Relaxed point defects in Ga2S2Sb (P-3)

Each is one defect in a periodic cell, named by the atoms that it adds and removes. Nearby atoms may have rearranged, and its site needn't be the most stable one. Unless it was free, the lattice is the bulk crystal's, which may come from another functional.

Ga in place of one S atom (Ga73S71Sb36, charge -1), loosely relaxed in r2SCAN+rVV10:
180
Lattice="10.7136 6.1855 0 0 12.371 0 0 0 34.8295" pbc="T T T"
Ga 2.13 2.486 0.831
Ga 0.301 5.64 0.816
Ga 9.209 8.663 0.832
Ga 3.89 5.597 0.99
Ga 0.326 11.802 0.991
Ga 7.483 11.781 0.992
Ga 7.436 5.636 1.078
Ga 2.078 8.665 1.093
Ga 5.693 8.673 1.075
Ga 3.867 11.823 1.09
Ga 5.647 14.848 1.104
Ga 9.264 14.858 1.08
S 2.062 4.56 1.938
S 0.317 1.516 1.979
S 9.284 10.721 1.973
S 5.653 4.565 2.135
S 3.895 7.638 2.136
S 2.079 10.751 2.135
S 5.684 10.77 2.091
S 7.469 13.822 2.142
S 9.251 16.96 2.089
S 0.31 7.609 2.159
S 7.492 7.687 2.162
S 3.834 13.875 2.175
Sb 9.489 8.199 5.746
Sb 9.464 12.329 5.746
Sb 2.371 4.067 5.764
Sb 5.914 6.159 5.773
Sb 2.341 8.221 5.768
Sb 5.922 10.256 5.825
Sb 2.342 12.331 5.779
Sb 5.914 14.401 5.778
Sb 9.513 16.428 5.821
Sb 1.141 2.031 7.384
Sb 4.737 4.093 7.406
Sb 1.144 6.134 7.351
Sb 8.301 6.15 7.386
Sb 4.701 8.191 7.419
Sb 1.188 10.267 7.424
Sb 8.335 10.255 7.396
Sb 4.72 12.345 7.403
Sb 8.289 14.365 7.415
S 1.781 1.053 11.246
S 3.551 4.152 11.247
S 7.13 4.153 11.235
S 5.352 7.237 11.248
S 1.779 7.251 11.243
S 8.922 7.252 11.246
S 3.559 10.339 11.233
S 7.123 10.338 11.245
S 10.701 10.339 11.235
S 5.351 13.438 11.247
S 10.693 16.523 11.247
S 8.922 13.423 11.25
Ga 3.561 2.091 12.326
Ga 1.768 5.187 12.32
Ga 5.343 5.177 12.323
Ga 8.91 5.187 12.322
Ga 3.566 8.28 12.317
Ga 7.133 8.277 12.326
Ga 10.71 8.281 12.319
Ga 1.772 11.364 12.321
Ga 5.339 11.372 12.32
Ga 8.914 11.362 12.323
Ga 7.138 14.467 12.322
Ga 10.705 14.462 12.326
Ga 3.562 2.091 14.765
Ga 1.771 5.185 14.761
Ga 5.345 5.179 14.763
Ga 8.913 5.184 14.762
Ga 3.565 8.278 14.758
Ga 7.133 8.277 14.764
Ga 10.709 8.279 14.759
Ga 1.773 11.365 14.761
Ga 5.343 11.37 14.761
Ga 8.916 11.364 14.763
Ga 7.137 14.465 14.762
Ga 10.706 14.462 14.764
S 1.777 1.056 15.844
S 3.557 4.153 15.846
S 1.78 7.247 15.844
S 5.348 7.242 15.843
S 8.922 7.247 15.843
S 3.56 10.337 15.848
S 7.128 10.339 15.847
S 10.703 10.338 15.849
S 5.35 13.432 15.844
S 8.92 13.428 15.843
S 10.7 16.524 15.845
S 7.132 4.153 15.852
S 3.562 2.13 19.167
S 1.781 5.219 19.194
S 5.346 5.228 19.18
S 8.925 5.219 19.193
S 3.566 8.311 19.17
S 7.135 8.306 19.163
S 10.706 8.32 19.171
S 1.778 11.414 19.161
S 5.354 11.405 19.191
S 8.929 11.411 19.168
S 7.139 14.497 19.164
S 10.705 14.493 19.175
Ga 3.552 10.373 20.247
Ga 7.153 10.365 20.245
Ga 1.776 1.102 20.254
Ga 3.57 4.183 20.266
Ga 7.127 4.184 20.253
Ga 1.781 7.289 20.26
Ga 5.352 7.291 20.267
Ga 8.922 7.293 20.257
Ga 0.008 10.369 20.255
Ga 10.702 10.376 20.265
Ga 5.35 13.481 20.252
Ga 8.917 13.468 20.264
Ga 1.778 1.106 22.695
Ga 3.577 4.181 22.704
Ga 7.126 4.185 22.687
Ga 1.78 7.29 22.696
Ga 5.354 7.296 22.711
Ga 8.925 7.293 22.693
Ga 0.014 10.366 22.691
Ga 3.552 10.375 22.684
Ga 7.16 10.364 22.681
Ga 10.7 10.375 22.705
Ga 5.348 13.482 22.688
Ga 8.915 13.47 22.706
S 8.929 5.212 23.733
S 5.36 11.399 23.721
S 3.563 2.121 23.789
S 1.787 5.22 23.762
S 5.356 5.23 23.781
S 3.559 8.323 23.785
S 7.145 8.317 23.791
S 10.706 8.314 23.786
S 1.784 11.419 23.781
S 8.92 11.411 23.79
S 7.128 14.503 23.784
S 10.707 14.495 23.784
Sb 5.205 7.507 27.323
Sb 8.756 13.69 27.337
Sb 5.104 3.408 27.357
Sb 8.753 5.563 27.443
Sb 1.528 9.634 27.357
Sb 5.113 11.698 27.4
Sb 8.783 9.634 27.642
Sb 1.551 1.454 27.678
Sb 1.553 5.465 27.669
Sb 3.947 9.552 28.914
Sb 7.534 15.775 28.897
Sb 4.076 5.491 29.049
Sb 7.468 7.545 29.11
Sb 0.322 7.654 29.084
Sb 0.401 11.632 29.106
Sb 7.469 11.762 29.057
Sb 4.032 13.744 29.114
Sb 0.373 3.47 29.361
Ga 0.317 3.537 32.066
S 4.039 3.546 32.315
S 9.188 6.48 32.305
S 2.201 6.744 32.296
S 7.326 9.736 32.304
S 2.158 12.695 32.286
S 9.158 12.938 32.279
S 5.698 6.654 32.352
S 0.326 9.685 32.387
S 5.652 12.824 32.392
S 3.884 9.738 32.484
S 7.451 15.908 32.484
Ga 2.118 2.501 33.184
Ga 0.314 5.624 33.163
Ga 9.238 8.667 33.179
Ga 3.906 5.604 33.387
Ga 0.329 11.78 33.39
Ga 7.472 11.786 33.391
Ga 7.433 5.61 33.487
Ga 2.104 8.688 33.5
Ga 5.674 8.683 33.482
Ga 3.883 11.804 33.499
Ga 5.68 14.859 33.512
Ga 9.252 14.878 33.487

Sb in place of one Ga atom (Ga71S72Sb37, charge -2), loosely relaxed in r2SCAN+rVV10:
180
Lattice="10.7136 6.1855 0 0 12.371 0 0 0 34.8295" pbc="T T T"
Sb 3.378 12.434 0.717
Ga 5.285 9.304 1.132
Ga 7.073 12.377 1.134
Ga 7.1 6.196 1.222
Ga 8.943 9.239 1.246
Ga 10.663 12.365 1.233
Ga 3.551 6.195 1.259
Ga 8.902 15.446 1.267
Ga 1.76 9.385 1.368
Ga 5.223 15.362 1.359
Ga 1.916 3.048 1.456
Ga 0.083 12.26 1.453
S 5.215 11.404 2.121
S 8.816 5.146 2.326
S 1.732 5.229 2.332
S 5.35 5.174 2.285
S 3.59 8.266 2.307
S 7.089 8.283 2.256
S 8.848 11.316 2.253
S 7.124 14.377 2.297
S 10.655 14.372 2.326
S 0.006 2.049 2.37
S 3.599 2.399 2.843
S 1.446 11.086 2.836
Sb 2.364 4.183 5.834
Sb 5.97 6.251 5.824
Sb 5.967 10.359 5.824
Sb 5.956 14.468 5.833
Sb 9.566 16.515 5.837
Sb 2.36 8.292 5.864
Sb 9.516 8.276 5.877
Sb 9.544 12.432 5.873
Sb 2.384 12.466 5.864
Sb 4.766 4.176 7.423
Sb 4.768 8.309 7.439
Sb 1.179 2.148 7.494
Sb 1.195 6.231 7.507
Sb 8.337 6.186 7.46
Sb 1.212 10.375 7.476
Sb 8.329 10.364 7.462
Sb 4.789 12.406 7.461
Sb 8.325 14.493 7.476
S 0.006 4.125 11.138
S 3.577 10.31 11.138
S 7.148 16.495 11.139
S 3.559 4.124 11.158
S 1.803 7.234 11.166
S 5.371 7.2 11.161
S 8.944 7.233 11.162
S 7.129 10.31 11.164
S 1.8 13.384 11.161
S 5.373 13.418 11.163
S 8.943 13.384 11.16
S 10.7 16.495 11.163
Ga 0.022 2.07 12.231
Ga 5.359 5.137 12.23
Ga 1.778 5.166 12.23
Ga 8.918 5.166 12.231
Ga 0.003 8.247 12.236
Ga 7.146 8.247 12.236
Ga 3.594 8.257 12.233
Ga 1.789 11.322 12.231
Ga 8.932 11.323 12.232
Ga 5.346 11.352 12.232
Ga 3.576 14.434 12.235
Ga 7.165 14.441 12.231
Ga 0.018 2.069 14.673
Ga 3.574 2.064 14.674
Ga 5.359 5.142 14.673
Ga 1.78 5.164 14.672
Ga 8.921 5.165 14.673
Ga 0.003 8.248 14.675
Ga 7.145 8.248 14.675
Ga 3.59 8.256 14.675
Ga 1.788 11.327 14.673
Ga 8.93 11.328 14.674
Ga 5.349 11.35 14.673
Ga 7.161 14.44 14.673
S 0.006 4.125 15.768
S 3.566 4.126 15.756
S 1.798 7.226 15.753
S 5.366 7.206 15.757
S 8.94 7.226 15.755
S 3.576 10.311 15.77
S 7.137 10.311 15.755
S 1.795 13.393 15.755
S 5.368 13.412 15.754
S 8.937 13.392 15.757
S 7.148 16.497 15.768
S 10.708 16.497 15.755
S 3.545 2.073 19.042
S 3.55 8.259 19.049
S 7.116 8.258 19.044
S 10.693 8.261 19.05
S 1.755 11.349 19.05
S 7.123 14.446 19.05
S 10.689 14.443 19.044
S 1.759 5.174 19.052
S 5.326 5.164 19.051
S 8.902 5.173 19.051
S 8.897 11.348 19.05
S 5.331 11.358 19.052
Ga 1.765 1.039 20.131
Ga 3.54 4.13 20.132
Ga 7.117 4.138 20.127
Ga 1.763 7.237 20.135
Ga 5.336 7.225 20.132
Ga 8.905 7.237 20.132
Ga 3.546 10.322 20.126
Ga 7.112 10.316 20.134
Ga 10.688 10.324 20.128
Ga 5.334 13.423 20.132
Ga 8.908 13.409 20.131
Ga 10.682 16.501 20.132
Ga 1.767 1.037 22.567
Ga 3.536 4.128 22.569
Ga 7.117 4.138 22.561
Ga 1.762 7.24 22.572
Ga 5.338 7.223 22.569
Ga 8.905 7.24 22.569
Ga 3.545 10.322 22.56
Ga 7.108 10.313 22.571
Ga 10.688 10.323 22.562
Ga 5.334 13.426 22.568
Ga 8.911 13.407 22.567
Ga 10.678 16.499 22.568
S 1.753 5.178 23.643
S 5.323 5.156 23.639
S 8.896 5.178 23.641
S 3.558 8.263 23.644
S 10.701 8.262 23.641
S 1.752 11.341 23.638
S 8.895 11.341 23.643
S 5.323 11.365 23.639
S 7.13 14.447 23.64
S 3.544 2.072 23.66
S 7.116 8.257 23.66
S 10.686 14.444 23.66
Sb 5.981 10.254 27.312
Sb 2.338 12.37 27.335
Sb 2.39 4.114 27.389
Sb 5.962 6.148 27.354
Sb 2.361 8.224 27.383
Sb 9.519 8.218 27.365
Sb 9.533 12.387 27.357
Sb 5.929 14.414 27.353
Sb 9.525 16.475 27.374
Sb 4.744 12.305 28.914
Sb 1.19 2.048 28.995
Sb 4.783 4.101 28.99
Sb 1.179 6.164 29.017
Sb 8.321 6.16 28.997
Sb 4.779 8.224 28.961
Sb 1.196 10.312 28.984
Sb 8.339 10.309 28.952
Sb 8.302 14.424 28.985
S 3.606 10.07 32.216
S 5.598 13.498 32.229
S 5.422 7.109 32.523
S 7.2 10.255 32.541
S 9.048 13.37 32.53
S 0.12 4.035 32.64
S 3.603 4.052 32.618
S 1.846 7.208 32.618
S 0.063 10.289 32.62
S 1.862 13.343 32.569
S 7.183 16.443 32.601
S 9.067 7.147 32.654
Ga 3.887 12.199 33.09
Ga 5.351 9.216 33.521
Ga 7.193 12.378 33.525
Ga 7.216 6.142 33.648
Ga 0.071 6.129 33.656
Ga 3.621 6.134 33.662
Ga 9 9.229 33.659
Ga 1.884 9.316 33.719
Ga 5.377 15.358 33.711
Ga 8.986 15.424 33.665
Ga 1.916 2.975 33.809
Ga 0.164 12.294 33.811

Sb in place of one Ga atom (Ga71S72Sb37, charge -1, atomic moments summing to 0.5 μB), loosely relaxed in r2SCAN+rVV10:
180
Lattice="10.7136 6.1855 0 0 12.371 0 0 0 34.8295" pbc="T T T"
Sb 3.321 12.446 0.85
Ga 5.3 9.284 1.149
Ga 7.086 12.374 1.143
Ga 3.55 6.181 1.249
Ga 7.112 6.203 1.224
Ga 8.94 9.238 1.248
Ga 10.661 12.342 1.232
Ga 5.278 15.403 1.311
Ga 8.91 15.445 1.257
Ga 1.885 3.062 1.419
Ga 1.756 9.339 1.351
Ga 0.057 12.25 1.451
S 5.213 11.402 2.14
S 8.815 5.136 2.338
S 1.738 5.213 2.336
S 5.356 5.166 2.277
S 3.591 8.244 2.306
S 7.097 8.279 2.278
S 8.846 11.31 2.269
S 7.133 14.384 2.293
S 10.663 14.359 2.309
S 0.01 2.04 2.364
S 3.625 2.329 2.713
S 1.478 11.07 2.791
Sb 5.97 6.246 5.848
Sb 5.962 10.361 5.838
Sb 2.376 4.17 5.872
Sb 2.358 8.299 5.874
Sb 9.518 8.282 5.895
Sb 9.537 12.437 5.886
Sb 2.38 12.473 5.894
Sb 5.963 14.472 5.874
Sb 9.562 16.522 5.868
Sb 1.169 2.147 7.524
Sb 4.778 4.183 7.463
Sb 1.196 6.229 7.507
Sb 8.335 6.197 7.48
Sb 4.766 8.306 7.45
Sb 1.218 10.377 7.495
Sb 8.327 10.367 7.472
Sb 4.788 12.404 7.483
Sb 8.337 14.493 7.503
S 0.001 4.128 11.137
S 7.143 4.127 11.137
S 3.572 10.313 11.137
S 3.553 4.126 11.159
S 1.797 7.236 11.165
S 5.365 7.202 11.158
S 8.939 7.236 11.161
S 7.124 10.312 11.162
S 1.795 13.386 11.161
S 5.368 13.421 11.163
S 8.937 13.386 11.161
S 10.695 16.497 11.161
Ga 0.018 2.073 12.229
Ga 3.571 2.065 12.234
Ga 5.355 5.139 12.228
Ga 1.772 5.167 12.229
Ga 8.914 5.168 12.23
Ga 7.141 8.249 12.233
Ga 3.59 8.259 12.231
Ga 1.784 11.323 12.23
Ga 8.927 11.324 12.231
Ga 5.343 11.353 12.23
Ga 7.161 14.444 12.23
Ga 10.712 14.435 12.235
Ga 0.014 2.072 14.67
Ga 3.57 2.065 14.672
Ga 5.354 5.144 14.67
Ga 1.775 5.166 14.671
Ga 8.917 5.167 14.67
Ga 7.141 8.249 14.672
Ga 3.586 8.257 14.672
Ga 1.784 11.329 14.671
Ga 8.926 11.329 14.672
Ga 5.345 11.352 14.671
Ga 7.156 14.442 14.671
Ga 10.712 14.435 14.673
S 1.793 7.228 15.749
S 8.935 7.229 15.749
S 7.131 10.313 15.75
S 5.364 13.414 15.749
S 10.703 16.499 15.75
S 0.001 4.127 15.764
S 3.561 4.128 15.751
S 7.142 4.128 15.762
S 5.361 7.209 15.752
S 3.571 10.313 15.764
S 1.79 13.395 15.75
S 8.932 13.395 15.752
S 3.551 2.07 19.044
S 7.122 8.255 19.045
S 10.694 14.44 19.044
S 1.765 5.171 19.054
S 5.331 5.16 19.051
S 8.907 5.17 19.052
S 3.557 8.255 19.051
S 10.7 8.257 19.052
S 1.76 11.345 19.051
S 8.902 11.344 19.051
S 5.336 11.356 19.053
S 7.13 14.442 19.052
Ga 1.771 1.036 20.132
Ga 3.543 4.127 20.133
Ga 7.121 4.135 20.128
Ga 1.767 7.235 20.134
Ga 5.341 7.221 20.133
Ga 8.909 7.235 20.133
Ga 3.549 10.32 20.127
Ga 7.115 10.313 20.134
Ga 10.692 10.321 20.129
Ga 5.338 13.421 20.133
Ga 8.914 13.405 20.133
Ga 10.685 16.498 20.132
Ga 1.775 1.032 22.57
Ga 3.54 4.124 22.572
Ga 7.122 4.134 22.563
Ga 1.768 7.238 22.573
Ga 5.346 7.217 22.572
Ga 8.91 7.238 22.571
Ga 3.55 10.319 22.562
Ga 7.112 10.31 22.573
Ga 10.693 10.32 22.565
Ga 5.339 13.425 22.571
Ga 8.92 13.401 22.571
Ga 10.682 16.495 22.57
S 5.329 5.15 23.642
S 1.759 5.176 23.644
S 8.902 5.175 23.641
S 3.567 8.259 23.644
S 10.71 8.258 23.642
S 1.758 11.335 23.64
S 8.901 11.335 23.645
S 5.33 11.362 23.64
S 7.14 14.443 23.64
S 3.552 2.068 23.663
S 7.123 8.253 23.663
S 10.694 14.44 23.663
Sb 5.956 6.165 27.337
Sb 5.982 10.264 27.301
Sb 2.341 12.375 27.316
Sb 9.531 12.39 27.345
Sb 5.932 14.421 27.339
Sb 2.391 4.11 27.368
Sb 2.363 8.227 27.358
Sb 9.519 8.226 27.356
Sb 9.524 16.484 27.356
Sb 4.771 8.236 28.943
Sb 8.34 10.318 28.943
Sb 4.744 12.315 28.899
Sb 1.192 2.051 28.976
Sb 4.781 4.112 28.969
Sb 1.183 6.164 28.989
Sb 8.319 6.166 28.978
Sb 1.196 10.312 28.958
Sb 8.307 14.432 28.964
S 3.602 10.111 32.279
S 5.585 13.493 32.255
S 5.421 7.12 32.532
S 7.198 10.254 32.546
S 9.038 13.366 32.535
S 0.108 4.039 32.623
S 3.596 4.062 32.602
S 1.84 7.207 32.616
S 9.066 7.152 32.646
S 0.051 10.287 32.613
S 1.863 13.334 32.601
S 7.189 16.459 32.586
Ga 3.887 12.229 33.171
Ga 5.359 9.221 33.537
Ga 7.192 12.371 33.533
Ga 7.218 6.152 33.647
Ga 0.063 6.124 33.654
Ga 3.619 6.136 33.656
Ga 8.997 9.23 33.66
Ga 1.868 9.301 33.696
Ga 5.391 15.384 33.665
Ga 8.976 15.422 33.659
Ga 1.893 2.994 33.781
Ga 0.137 12.291 33.808

Sb in place of one S atom (Ga72S71Sb37, charge -1), loosely relaxed in r2SCAN+rVV10:
180
Lattice="10.7136 6.1855 0 0 12.371 0 0 0 34.8295" pbc="T T T"
Ga 1.8 3.094 1.106
Ga 8.923 9.268 1.106
Ga 10.711 12.388 1.107
Ga 0.001 0.003 1.223
Ga 3.574 6.182 1.222
Ga 5.359 9.278 1.25
Ga 7.149 12.372 1.217
Ga 7.122 6.182 1.255
Ga 1.79 9.282 1.257
Ga 3.574 12.37 1.251
Ga 5.369 15.445 1.252
Ga 8.941 15.482 1.253
S 0.013 2.087 2.232
S 1.762 5.153 2.232
S 8.947 11.321 2.23
S 3.557 2.069 2.307
S 5.341 5.136 2.336
S 8.925 5.178 2.334
S 0.004 8.233 2.313
S 3.582 8.239 2.332
S 7.159 8.256 2.307
S 1.779 11.341 2.335
S 5.365 11.35 2.328
S 7.167 14.426 2.331
Sb 2.395 4.119 5.913
Sb 5.956 6.211 5.939
Sb 2.365 8.248 5.939
Sb 9.52 8.237 5.918
Sb 5.962 10.298 5.939
Sb 2.386 12.387 5.946
Sb 9.517 12.384 5.921
Sb 5.934 14.427 5.939
Sb 9.538 16.481 5.935
Sb 1.183 2.086 7.546
Sb 4.77 4.142 7.546
Sb 1.185 6.17 7.537
Sb 8.343 6.178 7.546
Sb 8.356 10.311 7.54
Sb 4.747 8.263 7.561
Sb 1.202 10.322 7.56
Sb 4.767 12.358 7.562
Sb 8.322 14.44 7.55
S 0.001 4.124 11.192
S 3.552 4.124 11.218
S 7.144 4.124 11.192
S 1.797 7.233 11.216
S 5.367 7.199 11.218
S 8.938 7.233 11.218
S 3.572 10.31 11.192
S 7.124 10.309 11.217
S 1.795 13.385 11.216
S 5.368 13.419 11.218
S 8.938 13.385 11.218
S 10.695 16.494 11.219
Ga 0.017 2.07 12.288
Ga 3.571 2.061 12.294
Ga 5.356 5.135 12.288
Ga 1.771 5.166 12.288
Ga 8.914 5.165 12.289
Ga 0.001 8.245 12.294
Ga 7.143 8.247 12.294
Ga 3.588 8.256 12.287
Ga 1.785 11.322 12.288
Ga 8.927 11.321 12.288
Ga 5.343 11.351 12.288
Ga 7.16 14.441 12.288
Ga 0.016 2.068 14.726
Ga 3.571 2.061 14.73
Ga 5.355 5.137 14.726
Ga 1.773 5.165 14.726
Ga 8.916 5.165 14.727
Ga 0.001 8.246 14.73
Ga 7.143 8.248 14.73
Ga 3.588 8.254 14.725
Ga 1.784 11.324 14.726
Ga 8.926 11.323 14.726
Ga 5.345 11.35 14.726
Ga 7.159 14.439 14.726
S 0.001 4.123 15.814
S 3.559 4.126 15.801
S 7.144 4.124 15.815
S 1.796 7.226 15.802
S 5.362 7.204 15.801
S 8.937 7.227 15.801
S 3.572 10.309 15.814
S 7.131 10.311 15.802
S 1.791 13.39 15.802
S 5.366 13.412 15.801
S 8.934 13.389 15.802
S 10.702 16.496 15.801
S 0.01 2.062 19.028
S 3.567 2.061 19.014
S 5.346 5.145 19.024
S 1.777 5.165 19.028
S 8.922 5.166 19.024
S 3.58 8.245 19.027
S 7.141 8.249 19.014
S 1.776 11.332 19.027
S 8.918 11.329 19.028
S 5.352 11.352 19.027
S 7.153 14.43 19.025
S 10.712 14.432 19.012
Ga 3.554 4.117 20.103
Ga 7.14 4.124 20.097
Ga 1.785 7.23 20.105
Ga 5.368 7.206 20.101
Ga 8.929 7.232 20.102
Ga 3.57 10.309 20.1
Ga 7.126 10.304 20.108
Ga 10.711 10.31 20.107
Ga 1.794 13.393 20.105
Ga 5.356 13.418 20.102
Ga 8.939 13.391 20.102
Ga 10.697 16.488 20.101
Ga 3.553 4.115 22.542
Ga 7.141 4.124 22.534
Ga 1.786 7.23 22.545
Ga 5.371 7.206 22.54
Ga 8.929 7.234 22.541
Ga 3.571 10.309 22.535
Ga 7.126 10.303 22.547
Ga 10.712 10.309 22.544
Ga 1.795 13.392 22.545
Ga 5.355 13.421 22.542
Ga 8.942 13.39 22.541
Ga 10.696 16.484 22.54
S 0.013 2.06 23.62
S 3.568 2.062 23.638
S 5.346 5.138 23.61
S 1.777 5.168 23.62
S 8.917 5.17 23.61
S 3.59 8.246 23.609
S 7.142 8.246 23.637
S 1.773 11.322 23.609
S 8.917 11.327 23.621
S 5.345 11.359 23.613
S 7.16 14.433 23.608
S 10.712 14.431 23.637
Sb 5.958 10.252 27.23
Sb 2.354 12.371 27.24
Sb 5.963 6.178 27.288
Sb 2.378 8.258 27.255
Sb 5.926 14.401 27.251
Sb 9.52 16.482 27.278
Sb 2.367 4.132 27.38
Sb 9.535 8.267 27.393
Sb 9.534 12.36 27.373
Sb 4.747 12.314 28.85
Sb 4.806 4.101 28.919
Sb 8.33 6.154 28.934
Sb 4.748 8.247 28.892
Sb 1.199 10.317 28.889
Sb 8.286 14.456 28.914
Sb 1.237 2.019 28.98
Sb 1.213 6.241 28.985
Sb 8.266 10.325 28.974
Sb 0 4.132 31.906
S 3.656 4.133 32.563
S 7.143 4.124 32.556
S 8.895 7.137 32.569
S 5.385 7.221 32.569
S 1.854 7.302 32.565
S 3.571 10.311 32.556
S 7.039 10.321 32.559
S 1.825 13.307 32.56
S 5.34 13.42 32.562
S 8.882 13.472 32.561
S 10.707 16.469 32.57
Ga 1.762 3.098 33.489
Ga 0.013 6.168 33.494
Ga 8.944 9.297 33.49
Ga 3.594 6.193 33.624
Ga 0.002 12.349 33.625
Ga 7.128 12.382 33.617
Ga 7.133 6.158 33.662
Ga 1.801 9.308 33.662
Ga 5.326 9.276 33.657
Ga 3.59 12.347 33.657
Ga 5.386 15.466 33.657
Ga 8.912 15.486 33.659

S in place of one Ga atom (Ga71S73Sb36, charge -1), loosely relaxed in r2SCAN+rVV10:
180
Lattice="10.7136 6.1855 0 0 12.371 0 0 0 34.8295" pbc="T T T"
Ga 1.786 3.113 1.155
Ga 5.353 3.104 1.154
Ga 3.569 6.198 1.156
Ga 7.136 6.198 1.157
Ga 10.709 6.2 1.16
Ga 1.784 9.295 1.16
Ga 5.363 9.297 1.152
Ga 8.925 9.291 1.154
Ga 3.566 12.385 1.158
Ga 7.136 12.382 1.152
Ga 10.706 12.386 1.158
Ga 8.928 15.48 1.157
S 0.005 2.079 2.237
S 3.568 2.075 2.245
S 1.779 5.176 2.242
S 5.351 5.16 2.24
S 8.92 5.173 2.242
S 3.581 8.263 2.233
S 7.142 8.259 2.246
S 8.919 11.347 2.239
S 1.78 11.351 2.245
S 5.351 11.358 2.242
S 7.146 14.444 2.234
S 10.712 14.447 2.247
Sb 2.393 4.113 5.939
Sb 5.956 6.206 5.94
Sb 2.369 8.247 5.943
Sb 9.513 8.25 5.948
Sb 5.962 10.304 5.945
Sb 2.381 12.389 5.945
Sb 9.519 12.391 5.946
Sb 5.943 14.429 5.949
Sb 9.534 16.489 5.945
Sb 1.178 2.073 7.568
Sb 4.772 4.135 7.562
Sb 1.193 6.173 7.555
Sb 8.333 6.176 7.559
Sb 4.747 8.258 7.561
Sb 1.2 10.316 7.561
Sb 8.342 10.319 7.564
Sb 4.761 12.36 7.565
Sb 8.323 14.448 7.57
S 0.008 4.096 11.226
S 3.569 4.094 11.247
S 1.804 7.198 11.249
S 5.372 7.176 11.241
S 3.582 10.279 11.226
S 7.139 10.281 11.247
S 1.806 13.361 11.245
S 5.378 13.381 11.247
S 8.946 13.362 11.245
S 7.15 16.465 11.225
S 10.71 16.463 11.246
S 8.945 7.196 11.25
Ga 0.022 2.038 12.322
Ga 1.785 5.128 12.325
Ga 5.367 5.117 12.325
Ga 0.011 8.216 12.333
Ga 3.593 8.223 12.328
Ga 7.15 8.217 12.329
Ga 1.796 11.299 12.323
Ga 5.357 11.313 12.329
Ga 8.936 11.302 12.325
Ga 3.587 14.402 12.33
Ga 7.164 14.408 12.327
Ga 8.927 17.495 12.326
Ga 0.015 2.033 14.758
Ga 1.792 5.13 14.762
Ga 5.367 5.123 14.764
Ga 0.008 8.216 14.768
Ga 3.587 8.222 14.767
Ga 7.143 8.22 14.762
Ga 1.796 11.302 14.76
Ga 5.359 11.313 14.767
Ga 8.931 11.311 14.763
Ga 3.589 14.405 14.763
Ga 7.159 14.407 14.765
Ga 8.926 17.492 14.762
S 0.007 4.095 15.834
S 3.576 4.097 15.831
S 1.798 7.191 15.836
S 5.367 7.184 15.841
S 8.934 7.189 15.818
S 0.005 10.281 15.832
S 3.579 10.28 15.845
S 7.147 10.281 15.835
S 1.802 13.368 15.823
S 5.373 13.376 15.837
S 8.939 13.371 15.84
S 7.147 16.464 15.846
S 10.702 8.06 18.82
S 3.59 2.104 19.033
S 1.751 11.285 19.023
S 8.885 17.492 18.998
S 1.789 5.168 19.061
S 5.314 5.166 19.095
S 3.517 8.226 19.109
S 7.101 8.307 19.114
S 5.336 11.346 19.114
S 8.879 11.353 19.086
S 7.165 14.4 19.176
S 10.669 14.395 19.163
Ga 10.712 10.128 19.734
Ga 1.806 13.374 20.013
Ga 8.896 7.188 20.069
Ga 3.54 4.13 20.231
Ga 7.12 4.144 20.15
Ga 5.324 7.233 20.185
Ga 3.533 10.306 20.156
Ga 5.323 13.411 20.19
Ga 10.654 16.495 20.151
Ga 1.744 7.211 20.281
Ga 7.121 10.346 20.298
Ga 8.934 13.353 20.348
S 10.158 10.063 21.912
Ga 1.808 1.099 22.435
Ga 8.865 7.235 22.496
Ga 7.094 4.227 22.57
Ga 5.313 7.294 22.616
Ga 3.489 10.397 22.58
Ga 5.296 13.478 22.622
Ga 10.626 16.518 22.588
Ga 3.417 4.254 22.686
Ga 1.752 7.158 22.733
Ga 7.155 10.474 22.758
Ga 8.881 13.304 22.823
S 10.678 8.537 23.232
S 5.322 5.222 23.647
S 7.146 8.292 23.639
S 1.663 11.462 23.602
S 7.073 14.571 23.633
S 3.48 2.121 23.654
S 8.885 5.237 23.671
S 3.546 8.366 23.667
S 5.196 11.434 23.685
S 10.686 14.502 23.721
S 1.825 5.26 23.886
S 8.536 11.549 24.17
Sb 9.689 8.183 27.132
Sb 6.062 10.254 27.11
Sb 6.057 6.159 27.225
Sb 9.719 12.378 27.209
Sb 6.042 14.395 27.195
Sb 9.664 16.448 27.217
Sb 2.52 4.105 27.252
Sb 2.469 8.217 27.265
Sb 2.494 12.362 27.254
Sb 8.468 10.257 28.706
Sb 1.277 2.057 28.846
Sb 8.47 6.169 28.788
Sb 4.89 8.25 28.819
Sb 4.921 12.285 28.795
Sb 8.425 14.403 28.81
Sb 4.919 4.082 28.859
Sb 1.331 6.14 28.91
Sb 1.302 10.303 28.859
S 1.788 1.034 32.488
S 3.556 4.139 32.471
S 7.141 4.138 32.462
S 1.787 7.246 32.488
S 5.36 7.219 32.48
S 8.93 7.241 32.479
S 3.569 10.324 32.465
S 7.133 10.323 32.461
S 10.711 10.326 32.462
S 5.357 13.427 32.473
S 8.931 13.407 32.48
S 10.699 16.509 32.482
Ga 1.777 3.107 33.549
Ga 5.352 3.117 33.546
Ga 5.355 9.291 33.543
Ga 8.924 9.304 33.547
Ga 7.137 12.381 33.545
Ga 0.003 6.198 33.552
Ga 3.569 6.199 33.552
Ga 7.148 6.195 33.55
Ga 10.707 6.201 33.557
Ga 1.783 9.307 33.557
Ga 3.58 12.381 33.553
Ga 8.917 15.474 33.551
